Relaxed structures: La3O4Br

In La3O4Br, every La atom was replaced by Sc, Y or Lu. Each began in the structure of La3O4Br, and the atoms and the lattice relaxed within its symmetry.

La3O4Br (P4/mmm), relaxed in optB86b-vdW (VASP):
{"group": "P4/mmm", "cell": {"a": 4.091, "c": 9.387}, "sites": [["Br", "1b", 0, 0, 0.5], ["La", "1a", 0, 0, 0], ["La", "2h", 0.5, 0.5, 0.2676], ["O", "4i", 0, 0.5, 0.1575]]}

La3O4Br (P4/mmm), relaxed in r2SCAN+D3(BJ)-ATM (our DFT code):
{"group": "P4/mmm", "cell": {"a": 4.096, "c": 9.445}, "sites": [["Br", "1b", 0, 0, 0.5], ["La", "1a", 0, 0, 0], ["La", "2h", 0.5, 0.5, 0.2659], ["O", "4i", 0, 0.5, 0.1569]]}

La3O4Br (P4/mmm), relaxed in rMS-RPBEl (VASP):
{"group": "P4/mmm", "cell": {"a": 4.128, "c": 9.759}, "sites": [["Br", "1b", 0, 0, 0.5], ["La", "1a", 0, 0, 0], ["La", "2h", 0.5, 0.5, 0.2569], ["O", "4i", 0, 0.5, 0.1527]]}

Sc3O4Br (P4/mmm), unstable to distortion according to a learned potential, relaxed in r2SCAN (our DFT code):
{"group": "P4/mmm", "cell": {"a": 3.678, "c": 8.532}, "sites": [["Br", "1b", 0, 0, 0.5], ["O", "4i", 0, 0.5, 0.1508], ["Sc", "1a", 0, 0, 0], ["Sc", "2h", 0.5, 0.5, 0.2446]]}

Sc3O4Br (P4/mmm), unstable to distortion according to a learned potential, relaxed in PBEsol (our DFT code):
{"group": "P4/mmm", "cell": {"a": 3.655, "c": 8.436}, "sites": [["Br", "1b", 0, 0, 0.5], ["O", "4i", 0, 0.5, 0.1515], ["Sc", "1a", 0, 0, 0], ["Sc", "2h", 0.5, 0.5, 0.2469]]}

Sc3O4Br (P4/mmm), unstable to distortion according to a learned potential, relaxed in optB86b-vdW (VASP):
{"group": "P4/mmm", "cell": {"a": 3.679, "c": 8.457}, "sites": [["Br", "1b", 0, 0, 0.5], ["O", "4i", 0, 0.5, 0.1522], ["Sc", "1a", 0, 0, 0], ["Sc", "2h", 0.5, 0.5, 0.2485]]}

Sc3O4Br (P4/mmm), unstable to distortion according to a learned potential, relaxed in rMS-RPBEl (VASP):
{"group": "P4/mmm", "cell": {"a": 3.734, "c": 8.728}, "sites": [["Br", "1b", 0, 0, 0.5], ["O", "4i", 0, 0.5, 0.1493], ["Sc", "1a", 0, 0, 0], ["Sc", "2h", 0.5, 0.5, 0.2412]]}

Y3O4Br (P4/mmm), unstable to distortion according to a learned potential, relaxed in r2SCAN (our DFT code):
{"group": "P4/mmm", "cell": {"a": 3.906, "c": 9.03}, "sites": [["Br", "1b", 0, 0, 0.5], ["O", "4i", 0, 0.5, 0.1524], ["Y", "1a", 0, 0, 0], ["Y", "2h", 0.5, 0.5, 0.2529]]}

Y3O4Br (P4/mmm), unstable to distortion according to a learned potential, relaxed in optB86b-vdW (VASP):
{"group": "P4/mmm", "cell": {"a": 3.898, "c": 8.93}, "sites": [["Br", "1b", 0, 0, 0.5], ["O", "4i", 0, 0.5, 0.1538], ["Y", "1a", 0, 0, 0], ["Y", "2h", 0.5, 0.5, 0.2563]]}

Y3O4Br (P4/mmm), unstable to distortion according to a learned potential, relaxed in rMS-RPBEl (VASP):
{"group": "P4/mmm", "cell": {"a": 3.94, "c": 9.237}, "sites": [["Br", "1b", 0, 0, 0.5], ["O", "4i", 0, 0.5, 0.1504], ["Y", "1a", 0, 0, 0], ["Y", "2h", 0.5, 0.5, 0.2477]]}

Lu3O4Br (P4/mmm), unstable to distortion according to a learned potential, relaxed in optB86b-vdW (VASP):
{"group": "P4/mmm", "cell": {"a": 3.832, "c": 8.805}, "sites": [["Br", "1b", 0, 0, 0.5], ["Lu", "1a", 0, 0, 0], ["Lu", "2h", 0.5, 0.5, 0.2557], ["O", "4i", 0, 0.5, 0.1533]]}

Lu3O4Br (P4/mmm), unstable to distortion according to a learned potential, relaxed in r2SCAN+D3(BJ)-ATM (our DFT code):
{"group": "P4/mmm", "cell": {"a": 3.818, "c": 8.8}, "sites": [["Br", "1b", 0, 0, 0.5], ["Lu", "1a", 0, 0, 0], ["Lu", "2h", 0.5, 0.5, 0.2541], ["O", "4i", 0, 0.5, 0.153]]}

Lu3O4Br (P4/mmm), unstable to distortion according to a learned potential, relaxed in rMS-RPBEl (VASP):
{"group": "P4/mmm", "cell": {"a": 3.866, "c": 9.144}, "sites": [["Br", "1b", 0, 0, 0.5], ["Lu", "1a", 0, 0, 0], ["Lu", "2h", 0.5, 0.5, 0.2451], ["O", "4i", 0, 0.5, 0.1486]]}

Lu3O4Br (P4/mmm), held on the lattice of La3O4Br, relaxed in r2SCAN (our DFT code):
{"group": "P4/mmm", "cell": {"a": 4.107, "c": 9.526}, "sites": [["Br", "1b", 0, 0, 0.5], ["Lu", "1a", 0, 0, 0], ["Lu", "2h", 0.5, 0.5, 0.2227], ["O", "4i", 0, 0.5, 0.1418]]}

Lu3O4Br (P4/mmm), held on the lattice of La3O4Br, relaxed in PBEsol (our DFT code):
{"group": "P4/mmm", "cell": {"a": 4.064, "c": 9.389}, "sites": [["Br", "1b", 0, 0, 0.5], ["Lu", "1a", 0, 0, 0], ["Lu", "2h", 0.5, 0.5, 0.2262], ["O", "4i", 0, 0.5, 0.143]]}

Lu3O4Br (P4/mmm), held on the lattice of La3O4Br, relaxed in optB86b-vdW (VASP):
{"group": "P4/mmm", "cell": {"a": 4.092, "c": 9.385}, "sites": [["Br", "1b", 0, 0, 0.5], ["Lu", "1a", 0, 0, 0], ["Lu", "2h", 0.5, 0.5, 0.2284], ["O", "4i", 0, 0.5, 0.1441]]}

Lu3O4Br (P4/mmm), held on the lattice of La3O4Br, relaxed in rMS-RPBEl (VASP):
{"group": "P4/mmm", "cell": {"a": 4.128, "c": 9.76}, "sites": [["Br", "1b", 0, 0, 0.5], ["Lu", "1a", 0, 0, 0], ["Lu", "2h", 0.5, 0.5, 0.2186], ["O", "4i", 0, 0.5, 0.1392]]}
